Relaxed surfaces of ZnY3N (Pm-3m)

Miller indices refer to the conventional cell with roughly a = 4.8 Å. A slab's termination, or an adsorbate's site, needn't be the most stable one. Unless it was free, the lattice is the bulk crystal's, which may come from another functional.

A (100) slab (2 N, 6 Y and 2 Zn atoms), relaxed in r2SCAN with the first 5 atoms held:
10
Lattice="4.7643 0 0 0 4.7643 0 0 0 22.4465" pbc="T T F"
Y 2.382 2.382 6.476
Zn 0 0 6.905
Y 2.382 0 8.782
Y 0 2.382 8.782
N 2.382 2.382 8.782
Zn 0 0 11.166
Y 2.382 2.382 11.162
N 2.382 2.382 13.449
Y 2.382 0 13.576
Y 0 2.382 13.576

A (100) slab (2 N, 6 Y and 2 Zn atoms), relaxed in r2SCAN with the first 5 atoms held:
10
Lattice="4.7643 0 0 0 4.7643 0 0 0 22.4465" pbc="T T F"
Y 2.382 0 6.369
Y 0 2.382 6.369
N 2.382 2.382 6.494
Zn 0 0 8.782
Y 2.382 2.382 8.782
Y 2.382 0 11.13
Y 0 2.382 11.13
N 2.382 2.382 11.199
Zn 0 0 13.018
Y 2.382 2.382 13.46

A (100) slab with H added as an adsorbate (1 H, 4 N, 12 Y and 4 Zn atoms), relaxed in r2SCAN with the first 10 atoms held:
21
Lattice="4.7643 4.7643 0 -4.7643 4.7643 0 0 0 22.4465" pbc="T T F"
Y -2.382 2.382 6.476
Y 2.382 2.382 6.476
Zn 0 0 6.905
Zn 0 4.764 6.905
N -2.382 2.382 8.782
Y 0 2.382 8.782
N 2.382 2.382 8.782
Y -2.382 4.764 8.782
Y 2.382 4.764 8.782
Y 0 7.147 8.782
Zn 0 0 11.152
Y -2.382 2.382 11.161
Y 2.382 2.382 11.161
Zn 0 4.764 11.241
N -2.382 2.382 13.475
Y 0 2.388 13.543
N 2.382 2.382 13.475
Y -2.376 4.764 13.543
Y 2.376 4.764 13.543
Y 0 7.14 13.543
H 0 0 14.387

A (100) slab with H added as an adsorbate (1 H, 4 N, 12 Y and 4 Zn atoms), relaxed in r2SCAN with the first 10 atoms held:
21
Lattice="4.7643 4.7643 0 -4.7643 4.7643 0 0 0 22.4465" pbc="T T F"
Y 0 2.382 6.369
Y -2.382 4.764 6.369
Y 2.382 4.764 6.369
Y 0 7.147 6.369
N -2.382 2.382 6.494
N 2.382 2.382 6.494
Zn 0 0 8.782
Y -2.382 2.382 8.782
Y 2.382 2.382 8.782
Zn 0 4.764 8.782
Y 0.006 2.564 11.125
Y -2.557 4.764 11.149
Y 0.006 6.965 11.125
N 2.384 2.392 11.23
Y 2.569 4.764 11.184
N 2.384 7.136 11.23
Zn -4.669 4.764 13.085
Zn -0.115 4.764 13.092
H 3.049 4.764 13.442
Y 2.374 2.378 13.491
Y 2.374 7.15 13.491

A (100) slab (4 N, 12 Y and 4 Zn atoms), relaxed in r2SCAN with the first 10 atoms held:
20
Lattice="4.7643 4.7643 0 -4.7643 4.7643 0 0 0 22.4465" pbc="T T F"
Y -2.382 2.382 6.476
Y 2.382 2.382 6.476
Zn 0 0 6.905
Zn 0 4.764 6.905
N -2.382 2.382 8.782
Y 0 2.382 8.782
N 2.382 2.382 8.782
Y -2.382 4.764 8.782
Y 2.382 4.764 8.782
Y 0 7.147 8.782
Zn 0 0 11.171
Y -2.382 2.382 11.163
Y 2.382 2.382 11.163
Zn 0 4.764 11.169
N -2.382 2.382 13.454
N 2.382 2.382 13.454
Y 0 2.382 13.575
Y -2.382 4.764 13.575
Y 2.382 4.764 13.575
Y 0 7.147 13.575
